Relaxed structures: P63/mmc Re(0001) on P42/nmc HfO2(101)

7 cells of Re(0001) on 2 of HfO2(101), with [1-540] along [010]; the film is strained by −0.6% and −2.1% in the plane and +0.8% along its normal. The learned potential PET-MAD placed the film on the substrate, for up to three pairs of terminations. DFT then relaxed up to 6 Å on each side of the interface, with the rest of the substrate held and the rest of the film rigid, and the same atoms of each slab alone.

The interface (Hf28O56Re42), relaxed in r2SCAN+rVV10:
126
Lattice="-7.1284 0 0 -3.5642 -6.265 0 0 0 46.08" pbc="T T F"
O -5.362 -0.582 6.854
O -1.798 -0.582 6.854
O -7.128 -4.027 7.058
O -3.564 -4.027 7.058
Hf -8.917 -4.963 7.689
Hf -5.352 -4.963 7.689
Hf -7.116 -1.741 7.785
Hf -3.552 -1.741 7.785
O -5.343 -2.621 8.37
O -1.778 -2.621 8.37
O -7.134 -6.151 8.614
O -3.57 -6.151 8.614
O -8.915 -4.756 9.756
O -5.35 -4.756 9.756
O -7.126 -2.003 10.019
O -3.562 -2.003 10.019
Hf -5.347 -2.885 10.615
Hf -1.783 -2.885 10.615
Hf -7.127 -5.988 10.659
Hf -3.563 -5.988 10.659
O -5.346 -0.586 11.242
O -1.782 -0.586 11.242
O -7.128 -4.116 11.509
O -3.564 -4.116 11.509
O -5.346 -2.7 12.699
O -1.782 -2.7 12.699
O -7.129 -6.243 12.983
O -3.564 -6.243 12.983
Hf -7.128 -3.965 13.574
Hf -3.564 -3.965 13.574
Hf -5.346 -0.832 13.574
Hf -1.782 -0.832 13.574
O -8.911 -4.819 14.165
O -5.346 -4.819 14.165
O -7.128 -2.097 14.449
O -3.564 -2.097 14.449
O -5.346 -0.672 15.63
O -1.782 -0.672 15.63
O -7.128 -4.215 15.914
O -3.564 -4.215 15.914
Hf -8.911 -5.069 16.505
Hf -5.346 -5.069 16.505
Hf -7.129 -1.937 16.505
Hf -3.564 -1.937 16.505
O -5.346 -2.791 17.096
O -1.782 -2.791 17.096
O -7.128 -0.069 17.38
O -3.564 -0.069 17.38
O -8.911 -4.909 18.561
O -5.346 -4.909 18.561
O -7.128 -2.188 18.846
O -3.564 -2.188 18.846
Hf -7.128 -6.174 19.436
Hf -3.564 -6.174 19.436
Hf -5.346 -3.042 19.436
Hf -1.782 -3.042 19.436
O -5.346 -0.763 20.027
O -1.782 -0.763 20.027
O -7.128 -4.306 20.311
O -3.564 -4.306 20.311
O -5.396 -2.873 21.492
O -1.74 -2.875 21.502
O -7.129 -0.192 21.777
O -3.558 -0.14 21.794
Hf -3.56 -4.168 22.333
Hf -7.122 -4.158 22.393
Hf -5.331 -1.004 22.401
Hf -1.791 -1.007 22.385
O -8.944 -5.016 22.939
O -5.302 -5.005 22.966
O -3.59 -2.311 23.177
O -7.111 -2.26 23.317
O -2 -0.845 24.438
O -5.138 -0.811 24.483
O -7.126 -4.576 24.664
O -3.545 -4.305 24.746
Hf -3.547 -2.129 25.218
Hf -5.297 -5.222 25.347
Hf -8.945 -5.208 25.364
Hf -7.11 -2.138 25.35
O -8.83 -3.086 25.839
O -5.35 -2.993 25.799
O -7.222 -0.231 25.96
O -3.436 -0.321 26.584
Re -8.554 -6.189 28.134
Re -8.128 -3.445 28.058
Re -5.488 -2.646 28.067
Re -7.496 -0.742 28.129
Re -6.038 -5.27 28.157
Re -3.484 -4.38 28.25
Re -2.939 -1.674 28.233
Re -6.519 -3.764 30.229
Re -6.024 -1.117 30.244
Re -4.496 -5.588 30.286
Re -9.042 -4.687 30.268
Re -3.982 -2.889 30.296
Re -1.4 -2.014 30.276
Re -3.471 -0.213 30.281
Re -8.561 -6.177 32.596
Re -6.011 -5.272 32.593
Re -3.459 -4.383 32.596
Re -8.04 -3.493 32.608
Re -5.505 -2.59 32.61
Re -2.952 -1.698 32.59
Re -7.539 -0.804 32.605
Re -4.472 -5.582 34.778
Re -9.055 -4.687 34.778
Re -6.509 -3.792 34.778
Re -3.963 -2.897 34.778
Re -1.417 -2.002 34.778
Re -6 -1.107 34.778
Re -3.454 -0.212 34.778
Re -8.552 -6.176 37.048
Re -6.006 -5.281 37.048
Re -3.46 -4.386 37.048
Re -8.043 -3.491 37.048
Re -5.497 -2.596 37.048
Re -2.951 -1.701 37.048
Re -7.533 -0.806 37.048
Re -4.474 -5.584 39.201
Re -9.056 -4.689 39.201
Re -6.51 -3.794 39.201
Re -3.964 -2.899 39.201
Re -1.418 -2.004 39.201
Re -6.001 -1.109 39.201
Re -3.455 -0.214 39.201

The strained slab of P63/mmc Re(0001) alone (Re42), relaxed in r2SCAN+rVV10:
42
Lattice="-7.1284 0 0 -3.5642 -6.265 0 0 0 25.6" pbc="T T F"
Re -8.589 -6.106 7.296
Re -6.044 -5.211 7.296
Re -3.498 -4.316 7.296
Re -8.08 -3.421 7.296
Re -5.534 -2.526 7.296
Re -2.988 -1.631 7.296
Re -0.443 -0.736 7.296
Re -4.509 -5.513 9.409
Re -9.092 -4.619 9.409
Re -6.546 -3.724 9.409
Re -4 -2.829 9.409
Re -1.454 -1.933 9.409
Re -6.037 -1.038 9.409
Re -3.491 -0.143 9.409
Re -8.587 -6.103 11.731
Re -6.041 -5.208 11.731
Re -3.496 -4.313 11.731
Re -8.078 -3.418 11.731
Re -5.532 -2.523 11.731
Re -2.986 -1.628 11.731
Re -0.441 -0.733 11.731
Re -4.502 -5.515 13.918
Re -9.085 -4.62 13.918
Re -6.539 -3.725 13.918
Re -3.993 -2.83 13.918
Re -1.447 -1.935 13.918
Re -6.029 -1.04 13.918
Re -3.484 -0.145 13.918
Re -8.581 -6.11 16.189
Re -6.035 -5.215 16.189
Re -3.49 -4.32 16.189
Re -8.072 -3.425 16.189
Re -5.526 -2.53 16.189
Re -2.98 -1.635 16.189
Re -0.435 -0.74 16.189
Re -4.503 -5.517 18.341
Re -9.086 -4.622 18.341
Re -6.54 -3.727 18.341
Re -3.994 -2.832 18.341
Re -1.448 -1.937 18.341
Re -6.031 -1.042 18.341
Re -3.485 -0.147 18.341
